Relaxed crystal structures

RbGeI3 (R3c), relaxed in r2SCAN+rVV10:
{"group": "R3c", "cell": {"a": 8.306, "c": 20.499}, "sites": [["Rb", "6a", 0, 0, 0.26], ["Ge", "6a", 0, 0, 0.0167], ["I", "18b", 0.1118, 0.3292, 0.0847]]}

RbSnI3 (R3c), relaxed in r2SCAN+rVV10:
{"group": "R3c", "cell": {"a": 8.671, "c": 20.746}, "sites": [["Rb", "6a", 0, 0, 0.268], ["Sn", "6a", 0, 0, -0.0031], ["I", "18b", 0.0876, 0.3388, 0.0774]]}
